Relaxed structures: Pmc21 AlGaN2(100) [wurtzite (11-20)] on P4/mmm Ca3BN3(110)

3 cells of AlGaN2(100) on 2 of Ca3BN3(110), with [001] along [1-10]; the film is strained by −0.7% and −1.5% in the plane and +0.7% along its normal. The learned potential PET-MAD placed the film on the substrate, for up to three pairs of terminations. DFT then relaxed up to 6 Å on each side of the interface, with the rest of the substrate held and the rest of the film rigid, and the same atoms of each slab alone.

The interface (36 Al, 18 B, 54 Ca, 36 Ga and 126 N atoms), relaxed in r2SCAN+rVV10:
270
Lattice="5.0128 0 0 0 16.1975 0 0 0 53.76" pbc="T T F"
Ca 2.508 2.194 7.149
Ca 2.509 5.897 7.15
Ca 2.508 10.293 7.149
Ca 2.509 13.996 7.15
N 5.007 2.688 7.204
B 0 4.04 7.156
N 0.003 5.391 7.212
N 5.007 10.787 7.204
B 0 12.139 7.156
N 0.003 13.49 7.212
Ca 0.003 8.097 7.286
N 2.503 8.093 7.26
Ca 0.003 16.195 7.286
N 2.503 16.192 7.26
Ca 0 2.271 9.66
N 2.504 2.705 9.671
B 2.507 4.05 9.665
N 2.509 5.395 9.675
Ca 0.002 5.825 9.662
N 0 8.097 9.672
Ca 2.507 8.096 9.706
Ca 0 10.369 9.66
N 2.504 10.804 9.671
B 2.507 12.149 9.665
N 2.509 13.494 9.675
Ca 0.002 13.924 9.662
N 0 16.196 9.672
Ca 2.507 16.195 9.706
Ca 0 0 12.171
N 2.506 0 12.171
Ca 2.506 2.25 12.171
N 0 2.703 12.171
B 0 4.049 12.171
N 0 5.396 12.171
Ca 2.506 5.848 12.171
Ca 0 8.099 12.171
N 2.506 8.099 12.171
Ca 2.506 10.349 12.171
N 0 10.802 12.171
B 0 12.148 12.171
N 0 13.494 12.171
Ca 2.506 13.947 12.171
N 0 0 14.678
Ca 2.506 0 14.678
Ca 0 2.25 14.678
N 2.506 2.703 14.678
B 2.506 4.049 14.678
N 2.506 5.396 14.678
Ca 0 5.848 14.678
N 0 8.099 14.678
Ca 2.506 8.099 14.678
Ca 0 10.349 14.678
N 2.506 10.802 14.678
B 2.506 12.148 14.678
N 2.506 13.494 14.678
Ca 0 13.947 14.678
Ca 0 0 17.184
N 2.506 0 17.184
Ca 2.506 2.25 17.184
N 0 2.703 17.184
B 0 4.049 17.184
N 0 5.396 17.184
Ca 2.506 5.848 17.184
Ca 0 8.099 17.184
N 2.506 8.099 17.184
Ca 2.506 10.349 17.184
N 0 10.802 17.184
B 0 12.148 17.184
N 0 13.494 17.184
Ca 2.506 13.947 17.184
N 0 0 19.69
Ca 2.506 0 19.69
Ca 0 2.25 19.69
N 2.506 2.703 19.69
B 2.506 4.049 19.69
N 2.506 5.396 19.69
Ca 0 5.848 19.69
N 0 8.099 19.69
Ca 2.506 8.099 19.69
Ca 0 10.349 19.69
N 2.506 10.802 19.69
B 2.506 12.148 19.69
N 2.506 13.494 19.69
Ca 0 13.947 19.69
Ca 0 0 22.197
N 2.506 0 22.197
Ca 2.506 2.25 22.197
N 0 2.703 22.197
B 0 4.049 22.197
N 0 5.396 22.197
Ca 2.506 5.848 22.197
Ca 0 8.099 22.197
N 2.506 8.099 22.197
Ca 2.506 10.349 22.197
N 0 10.802 22.197
B 0 12.148 22.197
N 0 13.494 22.197
Ca 2.506 13.947 22.197
N 2.242 10.827 24.632
Ca 2.802 0.025 24.743
Ca 0.25 2.272 24.68
N 2.797 2.754 24.662
B 2.501 4.067 24.686
N 2.221 5.389 24.665
Ca 4.74 5.815 24.669
Ca 2.208 8.084 24.678
N 4.706 8.092 24.709
Ca 4.739 10.353 24.706
B 2.518 12.146 24.663
N 2.798 13.462 24.674
Ca 0.274 13.935 24.741
N 0.323 16.182 24.739
N 0.634 2.977 27.022
Ca 1.921 10.445 27.101
Ca 0.556 0.18 27.212
B 4.941 4.108 27.179
Ca 1.868 5.827 27.186
Ca 4.332 7.952 27.179
Ca 3.007 13.858 27.185
N 3.22 0.086 27.3
Ca 3.027 2.36 27.307
N 4.26 5.269 27.313
N 0.746 13.19 27.324
N 1.784 8.089 27.356
N 4.267 10.966 27.403
B 4.981 12.099 27.43
Al 1.286 8.574 29.212
Al 3.173 15.762 29.218
N 4.057 3.094 29.334
N 1.718 4.864 29.267
N 4.427 8.607 29.329
N 1.874 10.341 29.314
Al 0.664 13.966 29.346
N 3.857 14.009 29.275
N 1.332 15.659 29.278
Al 3.546 4.831 29.384
Al 3.717 10.294 29.361
Al 0.839 3.26 29.457
Ga 0.817 0.379 30.84
N 3.889 0.385 30.808
N 1.469 2.236 30.842
N 4.166 5.79 30.833
Ga 1.099 5.858 30.823
N 1.724 7.666 30.823
Ga 3.666 7.677 30.801
Ga 1.079 11.203 30.821
N 1.452 13.082 30.82
Ga 3.393 13.06 30.833
Ga 3.409 2.22 30.895
N 4.147 11.248 30.873
Al 0.968 3.134 32.447
N 4.106 3.159 32.442
N 1.649 4.891 32.416
Al 3.528 4.937 32.431
Al 1.08 8.54 32.399
N 4.213 8.567 32.431
N 1.686 10.307 32.433
Al 3.562 10.336 32.423
Al 0.916 13.922 32.425
N 4.054 13.967 32.427
N 1.526 15.698 32.425
Al 3.401 15.717 32.413
Ga 0.949 0.413 34.01
N 4.018 0.387 33.989
Ga 3.475 2.237 34.02
N 1.534 2.267 34.006
Ga 1.012 5.83 33.998
N 4.081 5.791 34.004
N 1.587 7.674 33.999
Ga 3.53 7.651 33.99
Ga 1.001 11.216 33.998
N 4.072 11.191 34.014
Ga 3.477 13.037 34.006
N 1.533 13.075 33.997
Al 0.991 3.134 35.583
N 4.128 3.159 35.582
N 1.619 4.904 35.583
Al 3.495 4.929 35.583
Al 0.991 8.533 35.583
N 4.128 8.559 35.582
N 1.619 10.303 35.583
Al 3.495 10.328 35.583
Al 0.991 13.932 35.583
N 4.128 13.958 35.582
N 1.619 15.702 35.583
Al 3.495 15.727 35.583
Ga 0.985 0.422 37.166
N 4.053 0.392 37.165
Ga 3.491 2.241 37.164
N 1.547 2.272 37.165
Ga 0.985 5.822 37.166
N 4.053 5.791 37.165
Ga 3.491 7.641 37.164
N 1.547 7.671 37.165
Ga 0.985 11.221 37.166
N 4.053 11.19 37.165
Ga 3.491 13.04 37.164
N 1.547 13.07 37.165
Al 0.991 3.134 38.747
N 4.128 3.159 38.747
N 1.619 4.904 38.748
Al 3.495 4.929 38.747
Al 0.991 8.533 38.747
N 4.128 8.559 38.747
N 1.619 10.303 38.748
Al 3.495 10.328 38.747
Al 0.991 13.932 38.747
N 4.128 13.958 38.747
N 1.619 15.702 38.748
Al 3.495 15.727 38.747
Ga 0.985 0.422 40.33
N 4.053 0.392 40.329
Ga 3.491 2.241 40.329
N 1.547 2.272 40.33
Ga 0.985 5.822 40.33
N 4.053 5.791 40.329
Ga 3.491 7.641 40.329
N 1.547 7.671 40.33
Ga 0.985 11.221 40.33
N 4.053 11.19 40.329
Ga 3.491 13.04 40.329
N 1.547 13.07 40.33
Al 0.987 3.134 41.906
N 4.122 3.163 41.906
N 1.614 4.899 41.907
Al 3.491 4.927 41.906
Al 0.987 8.533 41.906
N 4.122 8.562 41.906
N 1.614 10.298 41.907
Al 3.491 10.326 41.906
Al 0.987 13.932 41.906
N 4.122 13.961 41.906
N 1.614 15.697 41.907
Al 3.491 15.726 41.906
Ga 0.984 0.428 43.468
N 4.051 0.378 43.492
Ga 3.491 2.234 43.468
N 1.545 2.284 43.492
Ga 0.984 5.827 43.468
N 4.051 5.777 43.492
Ga 3.491 7.633 43.468
N 1.545 7.683 43.492
Ga 0.984 11.226 43.468
N 4.051 11.176 43.492
Ga 3.491 13.033 43.468
N 1.545 13.082 43.492
Al 0.991 3.152 45.1
N 4.13 3.158 45.072
N 1.622 4.903 45.073
Al 3.495 4.908 45.1
Al 0.991 8.551 45.1
N 4.13 8.557 45.072
N 1.622 10.303 45.073
Al 3.495 10.307 45.1
Al 0.991 13.95 45.1
N 4.13 13.956 45.072
N 1.622 15.702 45.073
Al 3.495 15.707 45.1
Ga 3.377 2.072 46.45
Ga 3.377 7.471 46.45
Ga 3.377 12.87 46.45
Ga 0.871 0.589 46.451
Ga 0.871 5.988 46.451
Ga 0.871 11.387 46.451
N 4.078 0.372 46.632
N 1.572 2.289 46.634
N 4.078 5.771 46.632
N 1.572 7.689 46.634
N 4.078 11.17 46.632
N 1.572 13.088 46.634

The strained slab of Pmc21 AlGaN2(100) [wurtzite (11-20)] alone (36 Al, 36 Ga and 72 N atoms), relaxed in r2SCAN+rVV10:
144
Lattice="5.0128 0 0 0 16.1975 0 0 0 30.72" pbc="T T F"
N 4.138 3.142 6.655
N 1.631 4.92 6.655
N 4.138 8.541 6.655
N 1.631 10.319 6.655
N 4.138 13.94 6.655
N 1.631 15.719 6.655
Al 0.884 3.304 6.872
Al 3.39 4.758 6.872
Al 0.884 8.703 6.871
Al 3.39 10.157 6.871
Al 0.884 14.102 6.871
Al 3.39 15.557 6.871
Ga 0.989 0.435 8.207
Ga 3.495 2.228 8.207
Ga 0.989 5.834 8.207
Ga 3.495 7.627 8.207
Ga 0.989 11.233 8.207
Ga 3.496 13.026 8.207
N 4.058 0.387 8.262
N 1.552 2.276 8.262
N 4.058 5.786 8.262
N 1.552 7.675 8.262
N 4.058 11.185 8.262
N 1.552 13.074 8.262
N 4.115 3.153 9.833
N 1.608 4.909 9.834
N 4.115 8.552 9.833
N 1.608 10.308 9.834
N 4.114 13.952 9.833
N 1.608 15.707 9.834
Al 0.981 3.138 9.856
Al 3.487 4.923 9.856
Al 0.981 8.538 9.856
Al 3.487 10.322 9.856
Al 0.981 13.937 9.856
Al 3.488 15.722 9.856
Ga 0.98 0.421 11.417
N 4.05 0.389 11.425
Ga 3.487 2.242 11.416
N 1.544 2.274 11.425
Ga 0.98 5.821 11.417
N 4.049 5.788 11.425
Ga 3.487 7.641 11.416
N 1.544 7.673 11.425
Ga 0.98 11.22 11.417
N 4.05 11.187 11.425
Ga 3.487 13.04 11.417
N 1.544 13.072 11.425
Al 0.98 3.133 13.002
N 4.117 3.159 13.001
N 1.609 4.903 13.002
Al 3.485 4.929 13.001
Al 0.98 8.533 13.002
N 4.117 8.558 13.001
N 1.609 10.303 13.002
Al 3.485 10.328 13.001
Al 0.98 13.932 13.002
N 4.117 13.958 13.001
N 1.609 15.702 13.002
Al 3.485 15.727 13.001
Ga 0.975 0.422 14.584
N 4.043 0.392 14.583
Ga 3.481 2.241 14.583
N 1.536 2.272 14.584
Ga 0.975 5.821 14.584
N 4.043 5.791 14.583
Ga 3.481 7.64 14.583
N 1.536 7.671 14.584
Ga 0.975 11.22 14.584
N 4.043 11.19 14.583
Ga 3.481 13.039 14.583
N 1.536 13.07 14.584
Al 0.98 3.133 16.166
N 4.117 3.159 16.166
N 1.609 4.903 16.166
Al 3.485 4.929 16.166
Al 0.98 8.533 16.166
N 4.117 8.558 16.166
N 1.609 10.303 16.166
Al 3.485 10.328 16.166
Al 0.98 13.932 16.166
N 4.117 13.958 16.166
N 1.609 15.702 16.166
Al 3.485 15.727 16.166
Ga 0.975 0.422 17.749
N 4.043 0.392 17.748
Ga 3.481 2.241 17.748
N 1.536 2.272 17.748
Ga 0.975 5.821 17.749
N 4.043 5.791 17.748
Ga 3.481 7.64 17.748
N 1.536 7.671 17.748
Ga 0.975 11.22 17.749
N 4.043 11.19 17.748
Ga 3.481 13.039 17.748
N 1.536 13.07 17.748
Al 0.976 3.134 19.325
N 4.111 3.163 19.325
N 1.603 4.899 19.325
Al 3.481 4.927 19.324
Al 0.976 8.533 19.325
N 4.111 8.562 19.325
N 1.603 10.298 19.325
Al 3.481 10.326 19.324
Al 0.976 13.932 19.325
N 4.111 13.961 19.325
N 1.603 15.697 19.325
Al 3.481 15.726 19.324
Ga 0.974 0.428 20.887
N 4.04 0.378 20.91
Ga 3.48 2.234 20.886
N 1.534 2.284 20.911
Ga 0.974 5.827 20.887
N 4.04 5.777 20.91
Ga 3.48 7.633 20.886
N 1.534 7.683 20.911
Ga 0.974 11.226 20.887
N 4.04 11.176 20.91
Ga 3.48 13.032 20.886
N 1.534 13.082 20.911
Al 0.98 3.152 22.519
N 4.12 3.158 22.491
N 1.611 4.903 22.491
Al 3.485 4.908 22.519
Al 0.98 8.551 22.519
N 4.12 8.557 22.491
N 1.611 10.302 22.491
Al 3.485 10.307 22.519
Al 0.98 13.95 22.519
N 4.12 13.956 22.491
N 1.611 15.701 22.491
Al 3.485 15.707 22.519
Ga 0.86 0.589 23.87
Ga 3.366 2.072 23.869
Ga 0.86 5.988 23.87
Ga 3.366 7.471 23.869
Ga 0.86 11.387 23.87
Ga 3.366 12.87 23.869
N 4.067 0.372 24.051
N 1.562 2.289 24.052
N 4.067 5.771 24.051
N 1.562 7.688 24.052
N 4.067 11.17 24.051
N 1.562 13.087 24.052

The interface (36 Al, 18 B, 54 Ca, 36 Ga and 126 N atoms), relaxed in r2SCAN+rVV10:
270
Lattice="5.0128 0 0 0 16.1975 0 0 0 53.76" pbc="T T F"
Ca 2.508 2.194 7.101
B 0 4.04 7.109
Ca 2.509 5.897 7.102
Ca 2.508 10.293 7.101
B 0 12.139 7.109
Ca 2.509 13.996 7.102
N 5.007 2.688 7.157
N 0.003 5.391 7.164
Ca 0.003 8.097 7.238
N 2.503 8.093 7.212
N 5.007 10.787 7.157
N 0.003 13.49 7.164
Ca 0.003 16.195 7.238
N 2.503 16.192 7.212
Ca 0 2.271 9.613
N 2.504 2.705 9.623
B 2.507 4.05 9.617
N 2.509 5.395 9.627
Ca 0.002 5.825 9.614
N 0 8.097 9.624
Ca 0 10.369 9.613
N 2.504 10.804 9.623
B 2.507 12.149 9.617
N 2.509 13.494 9.627
Ca 0.002 13.924 9.614
N 0 16.196 9.624
Ca 2.507 8.096 9.659
Ca 2.507 16.195 9.659
Ca 0 0 12.123
N 2.506 0 12.123
Ca 2.506 2.25 12.123
N 0 2.703 12.123
B 0 4.049 12.123
N 0 5.396 12.123
Ca 2.506 5.848 12.123
Ca 0 8.099 12.123
N 2.506 8.099 12.123
Ca 2.506 10.349 12.123
N 0 10.802 12.123
B 0 12.148 12.123
N 0 13.494 12.123
Ca 2.506 13.947 12.123
N 0 0 14.63
Ca 2.506 0 14.63
Ca 0 2.25 14.63
N 2.506 2.703 14.63
B 2.506 4.049 14.63
N 2.506 5.396 14.63
Ca 0 5.848 14.63
N 0 8.099 14.63
Ca 2.506 8.099 14.63
Ca 0 10.349 14.63
N 2.506 10.802 14.63
B 2.506 12.148 14.63
N 2.506 13.494 14.63
Ca 0 13.947 14.63
Ca 0 0 17.136
N 2.506 0 17.136
Ca 2.506 2.25 17.136
N 0 2.703 17.136
B 0 4.049 17.136
N 0 5.396 17.136
Ca 2.506 5.848 17.136
Ca 0 8.099 17.136
N 2.506 8.099 17.136
Ca 2.506 10.349 17.136
N 0 10.802 17.136
B 0 12.148 17.136
N 0 13.494 17.136
Ca 2.506 13.947 17.136
N 0 0 19.643
Ca 2.506 0 19.643
Ca 0 2.25 19.643
N 2.506 2.703 19.643
B 2.506 4.049 19.643
N 2.506 5.396 19.643
Ca 0 5.848 19.643
N 0 8.099 19.643
Ca 2.506 8.099 19.643
Ca 0 10.349 19.643
N 2.506 10.802 19.643
B 2.506 12.148 19.643
N 2.506 13.494 19.643
Ca 0 13.947 19.643
Ca 0 0 22.149
N 2.506 0 22.149
Ca 2.506 2.25 22.149
N 0 2.703 22.149
B 0 4.049 22.149
N 0 5.396 22.149
Ca 2.506 5.848 22.149
Ca 0 8.099 22.149
N 2.506 8.099 22.149
Ca 2.506 10.349 22.149
N 0 10.802 22.149
B 0 12.148 22.149
N 0 13.494 22.149
Ca 2.506 13.947 22.149
Ca 2.223 -0.001 24.623
N 2.236 2.73 24.594
B 2.508 4.05 24.622
N 2.786 5.368 24.628
Ca 0.252 10.365 24.65
N 2.79 10.832 24.643
B 2.513 12.151 24.638
N 2.232 13.471 24.598
Ca 4.769 13.93 24.595
N 4.711 0.02 24.656
Ca 4.744 2.274 24.662
Ca 0.254 5.831 24.685
N 0.31 8.096 24.696
Ca 2.788 8.111 24.686
B 0.02 12.151 27.023
N 4.424 13.336 26.964
Ca 1.94 2.312 27.084
N 0.657 5.099 27.136
N 0.649 10.953 27.113
Ca 4.393 16.07 27.106
Ca 2.969 5.731 27.169
N 3.187 8.137 27.221
Ca 0.538 8.202 27.166
Ca 1.967 13.898 27.151
N 4.305 2.794 27.258
B 4.963 3.964 27.263
Ca 3.035 10.421 27.269
N 1.814 16.163 27.263
Ga 1.274 0.403 29.18
Ga 3.181 7.67 29.2
N 1.785 2.265 29.343
N 3.801 5.817 29.31
N 1.278 7.59 29.318
N 1.588 13.03 29.312
N 4.343 0.388 29.358
Ga 3.686 2.154 29.367
Ga 0.652 5.831 29.394
N 3.933 11.129 29.377
Ga 0.79 11.279 29.357
Ga 3.424 12.88 29.58
Al 1.046 3.091 30.833
N 1.516 4.884 30.84
Al 3.382 4.919 30.84
Al 0.803 8.471 30.843
N 3.944 8.522 30.818
N 1.487 10.242 30.814
N 1.752 15.661 30.83
Al 3.621 15.742 30.833
N 4.184 3.198 30.867
Al 3.362 10.261 30.9
Al 1.045 13.945 30.85
N 4.191 13.949 30.895
Ga 1.036 0.406 32.396
Ga 3.518 2.226 32.426
N 1.575 2.257 32.446
Ga 0.888 5.787 32.44
N 3.96 5.761 32.44
N 1.427 7.65 32.436
Ga 3.368 7.597 32.419
Ga 0.912 11.197 32.437
N 1.534 13.043 32.442
N 4.104 0.374 32.451
N 3.982 11.157 32.452
Ga 3.472 13.02 32.486
Al 0.963 3.107 34.011
N 4.1 3.144 34.021
N 1.566 4.879 34.013
Al 3.443 4.902 34.018
Al 0.912 8.5 34.016
N 4.048 8.531 33.999
N 1.554 10.27 34.005
Al 3.432 10.293 34.029
Al 0.972 13.921 34.017
N 4.109 13.946 34.029
N 1.611 15.678 34.007
Al 3.487 15.718 34.008
Ga 0.946 0.399 35.595
N 4.014 0.368 35.594
N 1.508 2.248 35.595
Ga 3.452 2.218 35.594
Ga 0.946 5.798 35.595
N 4.014 5.767 35.594
N 1.508 7.647 35.595
Ga 3.452 7.617 35.594
Ga 0.946 11.197 35.595
N 4.014 11.166 35.594
N 1.508 13.046 35.595
Ga 3.452 13.016 35.594
Al 0.952 3.11 37.177
N 4.089 3.136 37.176
N 1.58 4.88 37.177
Al 3.457 4.905 37.176
Al 0.952 8.509 37.177
N 4.089 8.535 37.176
N 1.58 10.279 37.177
Al 3.457 10.304 37.176
Al 0.952 13.908 37.177
N 4.089 13.934 37.176
N 1.58 15.678 37.177
Al 3.457 15.704 37.176
Ga 0.946 0.399 38.759
N 4.014 0.368 38.758
N 1.508 2.248 38.759
Ga 3.452 2.218 38.758
Ga 0.946 5.798 38.759
N 4.014 5.767 38.758
N 1.508 7.647 38.759
Ga 3.452 7.617 38.758
Ga 0.946 11.197 38.759
N 4.014 11.166 38.758
N 1.508 13.046 38.759
Ga 3.452 13.016 38.758
Al 0.952 3.11 40.341
N 4.089 3.136 40.34
N 1.58 4.88 40.342
Al 3.457 4.905 40.341
Al 0.952 8.509 40.341
N 4.089 8.535 40.34
N 1.58 10.279 40.342
Al 3.457 10.304 40.341
Al 0.952 13.908 40.341
N 4.089 13.934 40.34
N 1.58 15.678 40.342
Al 3.457 15.704 40.341
Ga 0.953 0.4 41.922
N 4.022 0.365 41.916
Ga 3.46 2.216 41.921
N 1.517 2.251 41.917
Ga 0.953 5.799 41.922
N 4.022 5.764 41.916
N 1.517 7.65 41.917
Ga 3.46 7.615 41.921
Ga 0.953 11.198 41.922
N 4.022 11.164 41.916
N 1.517 13.049 41.917
Ga 3.46 13.014 41.921
Al 0.952 3.114 43.481
N 4.084 3.129 43.507
N 1.577 4.884 43.506
Al 3.458 4.899 43.48
Al 0.952 8.514 43.481
N 4.084 8.529 43.507
N 1.577 10.284 43.506
Al 3.458 10.298 43.48
Al 0.952 13.913 43.481
N 4.084 13.928 43.507
N 1.577 15.683 43.506
Al 3.458 15.697 43.48
Ga 0.961 0.409 45.129
N 4.032 0.367 45.075
N 1.526 2.247 45.076
Ga 3.467 2.205 45.13
Ga 0.961 5.808 45.129
N 4.032 5.767 45.075
N 1.526 7.646 45.076
Ga 3.467 7.604 45.13
Ga 0.961 11.208 45.129
N 4.032 11.166 45.075
N 1.526 13.046 45.076
Ga 3.467 13.003 45.13
Al 0.861 3.28 46.457
Al 3.365 4.734 46.454
Al 0.861 8.679 46.457
Al 3.365 10.133 46.454
Al 0.861 14.078 46.457
Al 3.365 15.533 46.454
N 4.116 3.122 46.675
N 1.609 4.892 46.675
N 4.116 8.521 46.675
N 1.609 10.292 46.675
N 4.116 13.92 46.675
N 1.609 15.691 46.675

The strained slab of Pmc21 AlGaN2(100) [wurtzite (11-20)] alone (36 Al, 36 Ga and 72 N atoms), relaxed in r2SCAN+rVV10:
144
Lattice="5.0128 0 0 0 16.1975 0 0 0 30.72" pbc="T T F"
N 4.039 0.36 6.666
N 1.532 2.257 6.666
N 4.039 5.76 6.666
N 1.532 7.656 6.666
N 4.039 11.159 6.666
N 1.532 13.056 6.666
Ga 0.837 0.554 6.833
Ga 3.343 2.064 6.833
Ga 0.837 5.953 6.833
Ga 3.343 7.463 6.833
Ga 0.837 11.352 6.833
Ga 3.343 12.862 6.833
Al 0.95 3.125 8.195
N 4.092 3.141 8.226
N 1.585 4.876 8.226
Al 3.457 4.893 8.195
Al 0.95 8.524 8.195
N 4.092 8.54 8.226
N 1.585 10.275 8.226
Al 3.457 10.292 8.195
Al 0.95 13.923 8.195
N 4.092 13.94 8.226
N 1.585 15.674 8.226
Al 3.457 15.691 8.195
Ga 0.941 0.405 9.824
N 4.01 0.358 9.812
Ga 3.447 2.214 9.823
N 1.503 2.26 9.812
Ga 0.941 5.804 9.824
N 4.01 5.757 9.812
Ga 3.447 7.613 9.823
N 1.503 7.659 9.812
Ga 0.941 11.203 9.824
N 4.009 11.156 9.812
Ga 3.447 13.012 9.824
N 1.503 13.059 9.812
Al 0.946 3.112 11.39
N 4.082 3.141 11.394
N 1.576 4.877 11.394
Al 3.452 4.906 11.39
Al 0.946 8.511 11.39
N 4.082 8.54 11.394
N 1.575 10.276 11.394
Al 3.452 10.305 11.39
Al 0.946 13.91 11.39
N 4.082 13.939 11.394
N 1.576 15.675 11.394
Al 3.452 15.704 11.39
Ga 0.944 0.4 12.972
N 4.012 0.369 12.971
N 1.506 2.25 12.972
Ga 3.45 2.219 12.971
Ga 0.944 5.799 12.972
N 4.012 5.769 12.971
N 1.506 7.649 12.972
Ga 3.45 7.618 12.971
Ga 0.944 11.198 12.972
N 4.012 11.168 12.971
N 1.506 13.048 12.972
Ga 3.45 13.017 12.971
Al 0.95 3.111 14.554
N 4.086 3.137 14.553
N 1.578 4.881 14.554
Al 3.454 4.907 14.553
Al 0.95 8.51 14.554
N 4.086 8.536 14.553
N 1.578 10.28 14.554
Al 3.454 10.306 14.553
Al 0.95 13.91 14.554
N 4.086 13.935 14.553
N 1.578 15.68 14.554
Al 3.454 15.705 14.553
Ga 0.944 0.4 16.137
N 4.012 0.369 16.136
N 1.506 2.25 16.136
Ga 3.45 2.219 16.135
Ga 0.944 5.799 16.137
N 4.012 5.769 16.136
N 1.506 7.649 16.136
Ga 3.45 7.618 16.135
Ga 0.944 11.198 16.137
N 4.012 11.168 16.136
N 1.506 13.048 16.136
Ga 3.45 13.017 16.135
Al 0.95 3.111 17.718
N 4.086 3.137 17.718
N 1.578 4.881 17.719
Al 3.454 4.907 17.718
Al 0.95 8.51 17.718
N 4.086 8.536 17.718
N 1.578 10.28 17.719
Al 3.454 10.306 17.718
Al 0.95 13.91 17.718
N 4.086 13.935 17.718
N 1.578 15.68 17.719
Al 3.454 15.705 17.718
Ga 0.951 0.402 19.299
N 4.02 0.367 19.293
Ga 3.458 2.218 19.299
N 1.514 2.252 19.294
Ga 0.951 5.801 19.299
N 4.02 5.766 19.293
Ga 3.458 7.617 19.299
N 1.514 7.651 19.294
Ga 0.951 11.2 19.299
N 4.02 11.165 19.293
Ga 3.458 13.016 19.299
N 1.514 13.051 19.294
Al 0.95 3.116 20.858
N 4.082 3.131 20.884
N 1.575 4.886 20.883
Al 3.456 4.901 20.857
Al 0.95 8.515 20.858
N 4.082 8.53 20.884
N 1.575 10.285 20.883
Al 3.456 10.3 20.857
Al 0.95 13.914 20.858
N 4.082 13.929 20.884
N 1.575 15.684 20.883
Al 3.456 15.699 20.857
Ga 0.959 0.411 22.506
N 4.03 0.369 22.452
N 1.523 2.249 22.453
Ga 3.465 2.207 22.508
Ga 0.959 5.81 22.506
N 4.03 5.768 22.452
N 1.523 7.648 22.453
Ga 3.465 7.606 22.508
Ga 0.959 11.209 22.506
N 4.03 11.167 22.452
N 1.523 13.047 22.453
Ga 3.465 13.005 22.508
Al 0.858 3.281 23.834
Al 3.363 4.736 23.831
Al 0.858 8.68 23.834
Al 3.363 10.135 23.831
Al 0.858 14.079 23.834
Al 3.363 15.534 23.831
N 4.114 3.124 24.052
N 1.607 4.894 24.052
N 4.114 8.523 24.052
N 1.607 10.293 24.052
N 4.114 13.922 24.052
N 1.607 15.692 24.052
